Relaxed surfaces of BaLa2O4 (R-3m)

Miller indices refer to the conventional cell with roughly a = 3.9 Å, c = 27.6 Å. A slab's termination, or an adsorbate's site, needn't be the most stable one. Unless it was free, the lattice is the bulk crystal's, which may come from another functional.

A (01-15) slab (4 Ba, 8 La and 16 O atoms), relaxed in r2SCAN:
28
Lattice="3.926 0 0 1.963 10.9397 0 0 0 26.421" pbc="T T F"
O 3.926 3.308 7.996
La 1.963 2.178 8.569
Ba 3.926 9.221 8.812
O 3.926 0.103 8.914
O 1.963 7.154 9.17
La 3.926 5.351 9.257
O 1.963 4.192 9.841
O 1.963 1.578 10.824
La 3.926 0.356 11.379
O 3.926 9.37 11.41
Ba 1.963 7.49 11.742
O 3.926 5.51 11.778
La 1.963 3.599 12.095
O 3.926 2.495 12.761
O 1.963 10.579 13.66
La 3.926 9.474 14.326
O 1.963 7.563 14.643
Ba 3.926 5.583 14.679
La 3.926 1.778 15.042
O 1.963 3.703 15.011
O 1.963 0.556 15.597
O 3.926 8.882 16.58
La 1.963 7.723 17.164
O 3.926 5.919 17.251
O 3.926 2.031 17.507
Ba 1.963 3.853 17.609
La 3.926 10.896 17.852
O 1.963 9.766 18.425

A (01-12) slab (8 Ba, 16 La and 32 O atoms), relaxed in r2SCAN:
56
Lattice="7.852 0 0 0 9.6283 0 0 0 29.0178" pbc="T T F"
Ba 0 9.205 7.908
O 3.926 3.82 8.734
O 0 3.682 8.844
O 1.644 7.645 8.838
O 6.208 7.645 8.838
La 3.926 6.076 9.411
La 0 5.988 9.513
La 2.013 2.84 9.718
La 5.839 2.84 9.718
O 0 0.81 10.1
O 2.056 5.106 10.374
O 5.796 5.106 10.374
O 3.926 1.158 10.621
Ba 1.99 8.91 11.105
Ba 5.862 8.91 11.105
O 3.926 7.038 11.819
O 0 6.905 11.943
O 1.897 2.856 12.062
O 5.955 2.856 12.062
La 1.941 5.272 12.698
La 5.911 5.272 12.698
La 3.926 1.975 12.963
La 0 1.968 13.12
O 3.926 4.331 13.571
O 0 4.338 13.67
O 1.898 0.186 13.797
O 5.954 0.186 13.797
Ba 0 8.006 14.528
Ba 3.926 8.048 14.49
O 2.028 6.24 15.221
O 5.824 6.24 15.221
O 3.926 2.089 15.348
O 0 2.096 15.447
La 3.926 4.458 15.898
La 0 4.452 16.055
La 1.985 1.154 16.32
La 5.867 1.154 16.32
O 2.029 3.571 16.956
O 5.823 3.571 16.956
O 3.926 9.15 17.075
O 0 9.017 17.199
Ba 1.936 7.145 17.913
Ba 5.916 7.145 17.913
O 0 5.269 18.397
O 1.87 1.321 18.643
O 5.982 1.321 18.643
O 3.926 5.616 18.918
La 1.913 3.586 19.3
La 5.939 3.586 19.3
La 3.926 0.438 19.504
La 0 0.35 19.607
O 3.926 2.744 20.174
O 2.282 8.409 20.18
O 5.57 8.409 20.18
O 0 2.607 20.284
Ba 3.926 6.85 21.109

A (01-18) slab (10 Ba, 20 La and 40 O atoms), relaxed in r2SCAN:
70
Lattice="7.852 0 0 0 13.0296 0 0 0 28.0092" pbc="T T F"
Ba 0.049 0.514 7.783
O 1.991 5.296 8.198
O 5.833 5.271 8.217
O 6.208 2.111 8.401
O 1.7 2.156 8.421
La 3.895 3.962 8.47
La 7.843 4.001 8.568
La 1.968 6.893 9.879
La 5.859 6.883 9.89
O 0.013 12.645 10.146
O 3.903 5.612 10.206
O 3.936 8.691 10.185
O 7.836 8.719 10.186
O 7.849 5.666 10.273
Ba 1.985 10.698 10.316
Ba 5.876 10.694 10.331
O 3.922 2.815 10.513
O 0.007 2.84 10.692
La 1.977 1.525 10.825
La 5.878 1.516 10.772
O 3.918 12.508 10.794
La 3.921 4.54 12.248
La 0.008 4.503 12.302
O 2.001 6.453 12.426
O 5.828 6.45 12.423
O 5.858 3.287 12.649
O 1.995 3.304 12.702
Ba 0.003 8.333 12.771
Ba 3.912 8.384 12.813
O 1.914 10.267 12.831
O 5.953 0.398 12.903
O 5.928 10.283 12.888
O 1.906 0.382 12.962
La 3.931 12.177 13.251
La 7.849 12.123 13.375
La 5.892 2.107 14.634
La 1.958 2.052 14.758
O 3.983 0.818 15.047
O 7.788 0.802 15.107
O 7.813 3.947 15.121
O 3.975 3.963 15.178
Ba 1.977 5.846 15.196
Ba 5.886 5.897 15.238
O 3.894 10.926 15.307
O 0.031 10.943 15.36
O 0.061 7.78 15.586
O 3.888 7.777 15.583
La 5.881 9.727 15.707
La 1.968 9.69 15.762
O 1.971 1.722 17.216
La 0.011 12.714 17.237
La 3.912 12.704 17.184
O 5.882 11.39 17.317
O 1.967 11.415 17.496
Ba 0.013 3.536 17.678
Ba 3.904 3.531 17.693
O 5.892 8.563 17.736
O 1.953 5.538 17.824
O 5.905 5.51 17.824
O 1.986 8.618 17.803
O 5.876 1.585 17.863
La 0.03 7.347 18.12
La 3.921 7.337 18.13
La 5.898 10.229 19.441
La 1.994 10.268 19.539
O 4.189 12.074 19.589
O 7.533 12.118 19.608
O 3.898 8.934 19.812
O 0.056 8.959 19.792
Ba 5.84 0.686 20.226

A (0001) slab (2 Ba, 4 La and 8 O atoms), relaxed in r2SCAN:
14
Lattice="3.926 0 0 -1.963 3.4 0 0 0 32.7265" pbc="T T F"
O 0 0 7.938
La 1.963 1.133 8.556
O 0 2.267 10.118
Ba 0 0 11.682
O 1.963 1.133 13.254
La 0 2.267 14.802
O 0 0 15.469
O 0 2.267 17.258
La 0 0 17.924
O 1.963 1.133 19.472
Ba 0 2.267 21.045
O 0 0 22.609
La 1.963 1.133 24.17
O 0 2.267 24.788
